Relaxed structures from a DFT study of these cases:
- tetrakis(tert-butoxo)hafnium adsorbed on bare Mo(110)
- the reaction Hf(OtBu)4 → Hf(OtBu)3* + OtBu* (Hf(OtBu)4 = tetrakis(tert-butoxo)hafnium) on bare Mo(110)
- the reaction Hf(OtBu)4 → C16H35HfO4* + H* (by C-H scission; Hf(OtBu)4 = tetrakis(tert-butoxo)hafnium) on bare Mo(110)

They can include metastable forms and reference structures, such as a clean host or a free molecule. Learned potentials proposed many of the starting structures, and made any amorphous part.

A slab (C16H36HfMo88O4), relaxed in r2SCAN+rVV10 with the first 44 atoms held:
145
Lattice="12.9631 0 0 -6.1003 11.8623 0 0 0 30" pbc="T T F"
Mo 6.482 0 6
Mo 9.15 0.539 6
Mo 11.819 1.078 6
Mo 1.525 1.618 6
Mo 4.194 2.157 6
Mo 6.863 2.696 6
Mo 9.532 3.235 6
Mo -0.762 3.774 6
Mo 1.906 4.314 6
Mo 4.575 4.853 6
Mo 7.244 5.392 6
Mo -3.05 5.931 6
Mo -0.381 6.47 6
Mo 2.288 7.01 6
Mo 4.956 7.549 6
Mo 7.625 8.088 6
Mo -2.669 8.627 6
Mo 0 9.166 6
Mo 2.669 9.706 6
Mo 5.338 10.245 6
Mo -4.956 10.784 6
Mo -2.288 11.323 6
Mo 0 0 8.223
Mo 2.669 0.539 8.223
Mo 5.338 1.078 8.223
Mo 8.007 1.618 8.223
Mo 10.676 2.157 8.223
Mo 0.381 2.696 8.223
Mo 3.05 3.235 8.223
Mo 5.719 3.774 8.223
Mo 8.388 4.314 8.223
Mo -1.906 4.853 8.223
Mo 0.763 5.392 8.223
Mo 3.431 5.931 8.223
Mo 6.1 6.47 8.223
Mo 8.769 7.01 8.223
Mo -1.525 7.549 8.223
Mo 1.144 8.088 8.223
Mo 3.813 8.627 8.223
Mo 6.482 9.166 8.223
Mo -3.813 9.706 8.223
Mo -1.144 10.245 8.223
Mo 1.525 10.784 8.223
Mo 4.194 11.323 8.223
Mo 9.156 0.543 10.45
Mo 1.53 1.609 10.436
Mo 6.882 2.7 10.432
Mo 9.53 3.237 10.449
Mo -0.751 3.761 10.448
Mo -3.035 5.913 10.42
Mo 2.289 7.026 10.442
Mo 7.63 8.114 10.447
Mo 6.482 0 10.452
Mo 11.823 1.077 10.451
Mo 4.2 2.168 10.46
Mo 1.91 4.318 10.468
Mo 4.578 4.859 10.466
Mo 7.235 5.391 10.454
Mo -0.379 6.47 10.455
Mo 4.96 7.569 10.473
Mo -2.666 8.626 10.453
Mo -0.006 9.166 10.45
Mo 2.665 9.703 10.456
Mo 5.332 10.241 10.462
Mo -4.969 10.766 10.47
Mo -2.304 11.312 10.457
Mo 5.36 1.081 12.545
Mo 4.175 11.369 12.547
Mo -0.003 0.029 12.56
Mo 2.681 0.569 12.59
Mo 7.992 1.646 12.588
Mo 10.658 2.178 12.587
Mo 0.377 2.708 12.586
Mo 2.998 3.187 12.601
Mo 5.737 3.818 12.637
Mo 8.344 4.3 12.613
Mo -1.925 4.855 12.574
Mo 0.744 5.395 12.575
Mo 3.484 5.929 12.641
Mo 6.201 6.519 12.593
Mo 8.807 6.988 12.566
Mo -1.516 7.535 12.594
Mo 1.14 8.065 12.58
Mo 3.766 8.579 12.622
Mo -1.122 10.234 12.589
Mo 1.527 10.794 12.559
Mo 6.451 9.193 12.725
Mo -3.762 9.713 12.723
O 4.092 4.286 14.059
H 3.744 9.887 14.686
H 3.187 0.466 14.916
H -1.102 10.746 14.858
Hf 8.135 8.044 15.036
O 6.359 9.022 14.957
O -3.652 9.685 14.975
H 3.933 8.167 15.17
H 5.543 11.517 15.239
H 4.714 2.083 15.416
H 2.302 2.931 15.523
H 6.05 3.235 15.529
C 4.09 4.148 15.526
C 4.026 9.206 15.512
H 1.998 4.667 15.668
H 5.563 5.715 15.667
H -1.189 9.185 15.736
C 2.772 0.042 15.848
H 1.689 0.166 15.837
H 8.515 4.314 15.761
H -2.232 5.526 15.816
H 3.876 6.261 15.843
C -1.446 10.244 15.782
C 5.038 3.016 15.882
C 2.668 3.859 15.972
C 5.441 9.489 15.98
C -2.939 10.443 15.979
C 4.582 5.465 16.089
C 5.658 10.978 16.188
H 3.287 9.37 16.298
O 8.535 6.848 16.485
H -0.878 10.716 16.589
H 6.661 11.173 16.573
H 3.194 0.63 16.666
C 8.413 4.488 16.836
C -2.362 5.709 16.886
H 4.928 11.378 16.895
H 5.07 2.879 16.966
H 2.632 3.762 17.06
H 7.351 4.551 17.08
H -1.866 6.652 17.134
H 5.596 7.645 17.109
H 4.674 5.402 17.176
C 9.116 5.781 17.226
C 5.732 8.715 17.262
H 8.844 3.634 17.364
H -1.873 4.904 17.439
H -3.125 8.859 17.449
C -3.349 9.923 17.354
H -4.419 10.073 17.518
H 6.756 8.883 17.604
H 5.057 9.04 18.056
H -2.812 10.462 18.136
C 8.904 6.082 18.707
H 7.838 6.179 18.92
H -3.565 7.016 18.982
H 9.312 5.281 19.327

A slab (C16H36HfMo88O4), relaxed in r2SCAN+rVV10 with the first 44 atoms held:
145
Lattice="12.9631 0 0 -6.1003 11.8623 0 0 0 30" pbc="T T F"
Mo 6.482 0 6
Mo 9.15 0.539 6
Mo 11.819 1.078 6
Mo 1.525 1.618 6
Mo 4.194 2.157 6
Mo 6.863 2.696 6
Mo 9.532 3.235 6
Mo -0.762 3.774 6
Mo 1.906 4.314 6
Mo 4.575 4.853 6
Mo 7.244 5.392 6
Mo -3.05 5.931 6
Mo -0.381 6.47 6
Mo 2.288 7.01 6
Mo 4.957 7.549 6
Mo 7.625 8.088 6
Mo -2.669 8.627 6
Mo 0 9.166 6
Mo 2.669 9.706 6
Mo 5.338 10.245 6
Mo -4.957 10.784 6
Mo -2.288 11.323 6
Mo 0 0 8.223
Mo 2.669 0.539 8.223
Mo 5.338 1.078 8.223
Mo 8.007 1.618 8.223
Mo 10.676 2.157 8.223
Mo 0.381 2.696 8.223
Mo 3.05 3.235 8.223
Mo 5.719 3.774 8.223
Mo 8.388 4.314 8.223
Mo -1.906 4.853 8.223
Mo 0.763 5.392 8.223
Mo 3.431 5.931 8.223
Mo 6.1 6.47 8.223
Mo 8.769 7.01 8.223
Mo -1.525 7.549 8.223
Mo 1.144 8.088 8.223
Mo 3.813 8.627 8.223
Mo 6.482 9.166 8.223
Mo -3.813 9.706 8.223
Mo -1.144 10.245 8.223
Mo 1.525 10.784 8.223
Mo 4.194 11.323 8.223
Mo 6.465 0.009 10.445
Mo 11.823 1.073 10.45
Mo 1.525 1.612 10.445
Mo 9.543 3.227 10.447
Mo 9.91 5.933 10.444
Mo -0.382 6.476 10.444
Mo -2.671 8.628 10.449
Mo 0 9.164 10.448
Mo 2.65 9.724 10.401
Mo 5.334 10.248 10.446
Mo 9.15 0.54 10.453
Mo 4.189 2.176 10.454
Mo 6.861 2.69 10.453
Mo -0.751 3.784 10.452
Mo 1.932 4.337 10.47
Mo 4.597 4.872 10.485
Mo 7.241 5.383 10.453
Mo 2.29 7.004 10.455
Mo 4.968 7.537 10.464
Mo 7.605 8.071 10.474
Mo -4.974 10.76 10.472
Mo -2.293 11.321 10.452
Mo 8.442 4.285 12.534
Mo 3.781 8.663 12.524
Mo 12.961 0 12.603
Mo 2.687 0.554 12.56
Mo 5.341 1.053 12.585
Mo 8.017 1.597 12.571
Mo 10.688 2.147 12.585
Mo 0.376 2.69 12.554
Mo 3.053 3.221 12.583
Mo 5.726 3.723 12.617
Mo -1.896 4.847 12.563
Mo 0.758 5.393 12.621
Mo 8.802 7.003 12.55
Mo -1.518 7.553 12.57
Mo 1.131 8.121 12.565
Mo -3.805 9.703 12.605
Mo -1.148 10.252 12.579
Mo 1.531 10.78 12.561
Mo 4.18 11.332 12.584
Mo 6.143 6.433 12.728
Mo 3.408 5.978 12.778
Mo 6.431 9.168 12.772
H 6.975 3.694 14.527
H 0.851 4.749 14.62
H -3.913 10.226 14.731
H -5.532 11.793 14.757
H 8.666 5.531 14.904
O 6.159 6.379 14.864
O 6.386 9.15 14.914
O 3.358 6.128 15.017
H 0.796 6.562 14.979
Hf 4.641 7.857 15.03
H 2.931 3.52 15.123
H 5.267 3.997 15.076
H 1.461 9.881 15.31
C 6.324 4.029 15.369
C 1.014 5.563 15.371
H -4.106 8.574 15.444
C -4.294 9.637 15.593
H 3.465 11.418 15.596
C 6.898 11.403 15.65
H 5.832 11.596 15.563
C 6.698 5.436 15.813
C 7.189 9.916 15.835
C 2.434 5.479 15.922
C 8.204 5.612 15.902
H 6.481 3.281 16.149
C 2.812 4.012 16.099
H 0.268 5.342 16.138
H 8.458 6.592 16.31
O 3.684 8.905 16.354
C 1.43 9.754 16.397
H -3.685 9.988 16.431
H 0.44 0.132 16.475
H 8.651 4.84 16.533
H 2.019 3.482 16.632
H 0.984 8.78 16.605
H 3.741 3.888 16.656
C 3.383 11.266 16.678
H 0.777 10.525 16.812
C 2.841 9.87 16.97
H 8.811 0.169 17.073
H 4.364 11.404 17.134
H 5.018 5.44 17.167
C 6.072 5.701 17.178
H 1.994 7.174 17.179
C 2.425 6.183 17.277
C 6.841 9.484 17.257
H 7.19 8.464 17.431
H 5.764 9.524 17.419
H 6.175 6.75 17.462
H 3.422 6.298 17.697
H 6.564 5.097 17.943
H 1.822 5.605 17.981
H 7.335 10.131 17.984
C 2.84 9.625 18.479
H 2.445 8.636 18.716
H 3.856 9.692 18.873
H 2.225 10.371 18.986
